Relaxed surfaces of CoPd5Si2 (P-1)

Miller indices refer to the conventional cell with roughly a = 5.7 Å, b = 7.5 Å, c = 5.2 Å, alpha = 90.3°, beta = 89.5°, gamma = 90.3°. A slab's termination, or an adsorbate's site, needn't be the most stable one. Unless it was free, the lattice is the bulk crystal's, which may come from another functional.

A (11-1) slab (8 Co, 40 Pd and 16 Si atoms, net moment 14 μB), relaxed in r2SCAN:
64
Lattice="7.7937 0 0 3.2924 8.4491 0 0 0 27.7552" pbc="T T F"
Pd 3.563 2.275 7.34
Pd 3.644 5.018 7.681
Pd 6.069 3.425 7.921
Co 9.715 7.413 7.852
Si 5.488 1.077 7.955
Pd 7.02 7.911 8.329
Pd 8.15 5.369 8.381
Si 1.964 1.069 8.482
Si 5.821 5.62 8.725
Pd 4.321 7.396 8.984
Pd 7.498 1.378 9.172
Pd 1.856 3.275 9.426
Si 2.394 5.82 9.491
Pd 4.298 1.798 9.939
Co 9.015 7.82 10.127
Pd 4.266 4.596 10.327
Pd 6.88 3.805 10.523
Pd 6.646 6.65 10.837
Co 1.848 0.638 10.873
Si 8.743 2.673 11.512
Pd 9.074 5.221 11.467
Pd 3.497 6.997 11.611
Pd 6.877 1.138 11.878
Si 5.209 2.845 11.907
Pd 4.132 0.596 12.393
Si 9.147 7.41 12.522
Pd 2.951 3.214 12.647
Si 5.517 7.568 12.726
Pd 5.09 5.027 12.929
Pd 7.436 3.515 13.318
Co 1.402 1.2 13.451
Pd 7.401 6.387 13.694
Pd 2.324 5.668 14.062
Co 5.03 2.406 14.304
Pd 6.79 0.09 14.438
Pd 4.635 7.027 14.826
Si 4.208 4.486 15.029
Pd 3.482 0.392 15.108
Si 8.372 4.645 15.233
Pd 2.301 3.009 15.362
Si 1.224 0.76 15.848
Pd 7.35 2.467 15.878
Pd 6.228 5.058 16.144
Si 5.483 0.933 16.243
Pd 8.445 6.834 16.288
Co 4.584 2.968 16.882
Pd 3.079 5.405 16.918
Pd 10.639 8.25 17.232
Pd 5.459 7.458 17.428
Co 8.504 4.235 17.628
Pd 2.135 1.808 17.816
Pd 4.577 0.331 18.329
Si 7.331 6.235 18.265
Pd 6.728 2.227 18.583
Pd 5.404 4.659 18.771
Si 3.904 6.435 19.03
Si 4.468 2.536 19.273
Pd 2.705 4.144 19.426
Pd 9.369 6.686 19.375
Pd 0.363 0.181 19.834
Si 8.738 2.529 19.8
Co 7.804 4.642 19.903
Pd 6.082 7.037 20.074
Pd 2.87 1.33 20.415
